Relaxed structures: monolayer PtS2 on HfTe2

The learned potential PET-MAD placed the sheet on the contact. DFT then relaxed the sheet and the contact's outer planes.

The sheet on a slab of the contact (Hf14Pt9S18Te28), relaxed in r2SCAN+rVV10:
69
Lattice="10.5698 0 0 -5.2849 9.1538 0 0 0 30.3138" pbc="T T F"
Te 6.04 0.872 7.067
Te -0.755 2.179 7.067
Te 3.02 3.487 7.067
Te 6.795 4.795 7.067
Te 0 6.103 7.067
Te 3.775 7.41 7.067
Te -3.02 8.718 7.067
Hf 8.305 0.436 8.806
Hf 1.51 1.744 8.806
Hf 5.285 3.051 8.806
Hf -1.51 4.359 8.806
Hf 2.265 5.667 8.806
Hf 6.04 6.974 8.806
Hf -0.755 8.282 8.806
Te 0 0 10.541
Te 3.775 1.308 10.541
Te 7.55 2.615 10.541
Te 0.755 3.923 10.541
Te 4.53 5.231 10.541
Te -2.265 6.538 10.541
Te 1.51 7.846 10.541
Te 6.047 0.864 13.846
Te -0.743 2.164 13.839
Te 3.04 3.473 13.846
Te 6.803 4.772 13.845
Te 0.012 6.089 13.845
Te 3.787 7.395 13.837
Te -3.008 8.705 13.838
Hf 8.319 0.421 15.575
Hf 1.523 1.726 15.577
Hf 5.297 3.035 15.599
Hf -1.5 4.34 15.579
Hf 2.281 5.651 15.579
Hf 6.051 6.96 15.573
Hf -0.744 8.27 15.58
Te 3.778 1.293 17.328
Te 7.569 2.592 17.325
Te 0.779 3.909 17.302
Te 4.545 5.225 17.326
Te -2.262 6.516 17.302
Te 1.518 7.843 17.305
Te -5.273 9.138 17.318
S 1.798 0.927 20.802
S 5.332 0.918 20.797
S 8.846 0.925 20.802
S 0.027 3.984 20.829
S 3.551 3.975 20.797
S 7.089 3.99 20.801
S -1.71 7.033 20.829
S 1.8 7.015 20.826
S 5.327 7.031 20.803
Pt 5.323 2.96 22.035
Pt 1.798 2.96 22.055
Pt 8.841 2.96 22.058
Pt 0.039 6.011 22.081
Pt 3.566 6.007 22.055
Pt 7.087 6.014 22.058
Pt -1.72 9.068 22.055
Pt 1.801 9.06 22.055
Pt 5.323 9.063 22.052
S 0.033 1.941 23.304
S 7.074 1.942 23.294
S 3.567 1.952 23.293
S -1.732 4.991 23.315
S 1.811 4.987 23.312
S 5.328 4.986 23.294
S 3.566 8.041 23.303
S -3.483 8.054 23.304
S 0.04 8.056 23.312

The sheet on a slab of the contact (Hf26Pt16S32Te52), relaxed in r2SCAN+rVV10:
126
Lattice="14.0931 0 0 -7.0466 12.205 0 0 0 30.5162" pbc="T T F"
Te 5.963 0.313 7.1
Te 9.757 1.252 7.1
Te -0.542 2.191 7.1
Te 3.252 3.13 7.1
Te 7.047 4.068 7.1
Te 10.841 5.007 7.1
Te 0.542 5.946 7.1
Te 4.336 6.885 7.1
Te 8.131 7.824 7.1
Te -2.168 8.763 7.1
Te 1.626 9.701 7.1
Te 5.42 10.64 7.1
Te -4.878 11.579 7.1
Hf 11.925 0.626 8.876
Hf 1.626 1.565 8.876
Hf 5.42 2.504 8.876
Hf 9.215 3.442 8.876
Hf -1.084 4.381 8.876
Hf 2.71 5.32 8.876
Hf 6.505 6.259 8.876
Hf -3.794 7.198 8.876
Hf 0 8.137 8.876
Hf 3.794 9.075 8.876
Hf 7.589 10.014 8.876
Hf -2.71 10.953 8.876
Hf 1.084 11.892 8.876
Te 0 0 10.646
Te 3.794 0.939 10.646
Te 7.589 1.878 10.646
Te 11.383 2.817 10.646
Te 1.084 3.755 10.646
Te 4.878 4.694 10.646
Te 8.673 5.633 10.646
Te -1.626 6.572 10.646
Te 2.168 7.511 10.646
Te 5.963 8.45 10.646
Te -4.336 9.389 10.646
Te -0.542 10.327 10.646
Te 3.252 11.266 10.646
Te 5.957 0.314 13.947
Te 9.757 1.244 13.93
Te -0.53 2.191 13.932
Te 3.26 3.13 13.946
Te 7.042 4.058 13.938
Te 10.84 5.005 13.928
Te 0.55 5.954 13.929
Te 4.338 6.885 13.926
Te 8.122 7.824 13.927
Te -2.176 8.775 13.934
Te 1.624 9.707 13.926
Te 5.422 10.641 13.922
Te -4.879 11.587 13.941
Hf 11.932 0.622 15.698
Hf 1.63 1.571 15.719
Hf 5.422 2.501 15.727
Hf 9.218 3.433 15.701
Hf -1.077 4.387 15.695
Hf 2.717 5.33 15.707
Hf 6.501 6.256 15.702
Hf -3.803 7.199 15.695
Hf -0.002 8.147 15.698
Hf 3.795 9.079 15.696
Hf 7.58 10.015 15.702
Hf -2.719 10.958 15.72
Hf 1.085 11.888 15.71
Te 0.003 -0.001 17.484
Te 3.791 0.942 17.506
Te 7.6 1.865 17.49
Te 11.401 2.812 17.461
Te 1.093 3.775 17.478
Te 4.88 4.698 17.492
Te 8.668 5.619 17.463
Te -1.632 6.583 17.455
Te 2.167 7.53 17.476
Te 5.953 8.445 17.479
Te -4.358 9.384 17.478
Te -0.55 10.333 17.485
Te 3.263 11.264 17.48
S 2.001 0.115 20.904
S 5.538 0.115 20.896
S 9.05 0.132 20.924
S 12.56 0.133 20.933
S 3.758 3.175 20.897
S 7.302 3.198 20.93
S 1.991 6.207 20.943
S 5.542 6.233 20.924
S 0.247 9.249 20.942
S 3.766 9.271 20.918
S 7.307 9.276 20.93
S 0.214 3.172 20.958
S 10.805 3.195 20.991
S -1.522 6.209 21.009
S 9.076 6.234 20.989
S -3.258 9.255 20.955
Pt 5.527 2.156 22.141
Pt 2.005 2.151 22.157
Pt 9.041 2.158 22.194
Pt 12.566 2.153 22.212
Pt 0.247 5.196 22.222
Pt 3.772 5.202 22.162
Pt 7.291 5.215 22.194
Pt 2.011 8.249 22.182
Pt -1.509 8.255 22.22
Pt 5.534 8.262 22.17
Pt 9.06 8.268 22.208
Pt -3.274 11.312 22.155
Pt 0.243 11.306 22.161
Pt 3.76 11.308 22.171
Pt 7.29 11.315 22.165
Pt 10.812 5.209 22.255
S 0.252 1.132 23.423
S 3.772 1.141 23.388
S 7.268 1.132 23.407
S 10.794 1.122 23.442
S 2.031 4.171 23.425
S 5.524 4.18 23.407
S 3.782 7.233 23.418
S 7.285 7.257 23.441
S -5.037 10.321 23.421
S -1.515 10.311 23.423
S 2.002 10.288 23.418
S 5.527 10.298 23.416
S -1.511 4.175 23.485
S 9.028 4.184 23.467
S 0.267 7.237 23.46
S -3.278 7.262 23.483
